Relaxed surfaces of NiFe5O9 (P-1)

Miller indices refer to the conventional cell with roughly a = 5.0 Å, b = 5.0 Å, c = 13.7 Å, alpha = 90.0°, beta = 90.0°, gamma = 120.0°. A slab's termination, or an adsorbate's site, needn't be the most stable one. Unless it was free, the lattice is the bulk crystal's, which may come from another functional.

A (001) slab with H added as an adsorbate (10 Fe, 1 H, 2 Ni and 18 O atoms, net moment 13 μB), relaxed in r2SCAN+U with the first 9 atoms held:
31
Lattice="4.9967 0 0 2.4515 4.388 0 0 0 27.2368" pbc="T T F"
O 3.638 2.602 6.644
O 6.116 3.906 6.629
O 0.957 1.136 6.661
Fe 2.762 1.066 7.096
Fe 2.713 4.029 7.502
Fe 5.187 2.554 7.867
O 4.214 4.166 8.725
O 4.332 1.073 8.837
O 1.924 2.771 8.824
Ni 2.625 1.202 9.919
Fe 2.536 4.118 10.357
O 1.032 1.178 11.202
O 3.344 2.579 11.216
O 5.836 4.21 11.23
Fe 5.073 2.64 12.075
Fe 2.572 1.174 12.658
O 4.316 1.245 13.512
O 1.647 2.663 13.512
O 4.241 4.022 13.535
Fe 2.534 4.11 14.419
Ni 5.067 2.642 14.781
O 0.801 1.152 16.024
O 3.428 2.746 15.966
O 6.018 4.052 15.963
Fe 2.595 1.179 16.772
Fe 2.666 4.046 17.362
Fe 5.193 2.7 17.467
O 4.366 4.202 18.145
O 4.217 1.173 18.229
O 1.883 2.551 18.177
H 3.746 1.149 19.068

A (001) slab with H added as an adsorbate (10 Fe, 1 H, 2 Ni and 18 O atoms, net moment 11 μB), relaxed in r2SCAN+U with the first 9 atoms held:
31
Lattice="4.9967 0 0 2.4515 4.388 0 0 0 27.2368" pbc="T T F"
O 3.638 2.602 6.644
O 6.116 3.906 6.629
O 0.957 1.136 6.661
Fe 2.762 1.066 7.096
Fe 2.713 4.029 7.502
Fe 5.187 2.554 7.867
O 4.214 4.166 8.725
O 4.332 1.073 8.837
O 1.924 2.771 8.824
Ni 2.624 1.203 9.919
Fe 2.535 4.122 10.355
O 1.029 1.181 11.206
O 3.341 2.581 11.216
O 5.839 4.213 11.234
Fe 5.066 2.652 12.077
Fe 2.559 1.175 12.656
O 4.313 1.257 13.514
O 1.648 2.639 13.528
O 4.25 4.002 13.528
Fe 2.545 4.144 14.394
Ni 5.109 2.577 14.795
O 6.099 3.906 15.901
O 0.91 0.924 15.984
O 3.604 2.549 16.1
Fe 2.679 0.978 16.795
Fe 2.547 3.822 17.345
Fe 5.117 2.253 17.514
O 1.851 2.274 18.14
O 4.202 0.842 18.227
O 4.351 3.93 18.23
H 4.588 4.332 19.073

A (001) slab with H added as an adsorbate (10 Fe, 1 H, 2 Ni and 18 O atoms, net moment 13 μB), relaxed in r2SCAN+U with the first 9 atoms held:
31
Lattice="4.9967 0 0 2.4515 4.388 0 0 0 27.2368" pbc="T T F"
O 3.638 2.602 6.644
O 6.116 3.906 6.629
O 0.957 1.136 6.661
Fe 2.762 1.066 7.096
Fe 2.713 4.029 7.502
Fe 5.187 2.554 7.867
O 4.214 4.166 8.725
O 4.332 1.073 8.837
O 1.924 2.771 8.824
Ni 2.623 1.203 9.919
Fe 2.534 4.121 10.357
O 1.028 1.181 11.205
O 3.34 2.579 11.219
O 5.834 4.211 11.225
Fe 5.073 2.647 12.079
Fe 2.566 1.187 12.656
O 4.298 1.237 13.518
O 1.632 2.666 13.528
O 4.244 4.013 13.513
Fe 2.563 4.107 14.41
Ni 5.027 2.635 14.79
O 0.757 1.1 15.914
O 3.318 2.78 15.967
O 5.869 4.001 16.068
Fe 2.503 1.199 16.77
Fe 2.454 4.27 17.364
Fe 4.848 2.794 17.492
O 4.023 1.281 18.142
O 1.675 2.619 18.213
O 4.12 4.313 18.212
H 1.906 2.221 19.059

A (001) slab (10 Fe, 2 Ni and 18 O atoms, net moment 12 μB), relaxed in r2SCAN+U with the first 9 atoms held:
30
Lattice="4.9967 0 0 2.4515 4.388 0 0 0 27.2368" pbc="T T F"
O 3.638 2.602 6.644
O 6.116 3.906 6.629
O 0.957 1.136 6.661
Fe 2.762 1.066 7.096
Fe 2.713 4.029 7.502
Fe 5.187 2.554 7.867
O 4.214 4.166 8.725
O 4.332 1.073 8.837
O 1.924 2.771 8.824
Ni 2.624 1.203 9.92
Fe 2.535 4.122 10.355
O 1.03 1.181 11.204
O 3.337 2.58 11.222
O 5.837 4.213 11.228
Fe 5.073 2.647 12.079
Fe 2.568 1.188 12.657
O 4.302 1.251 13.518
O 1.61 2.653 13.533
O 4.255 4.008 13.507
Fe 2.563 4.097 14.38
Ni 5.011 2.631 14.819
O 0.713 1.064 15.917
O 3.295 2.768 15.892
O 5.859 4.054 16.03
Fe 2.45 1.291 16.871
Fe 2.378 4.204 17.238
Fe 4.88 2.787 17.646
O 4.002 1.25 18.09
O 1.69 2.713 18.085
O 3.97 4.329 18.113
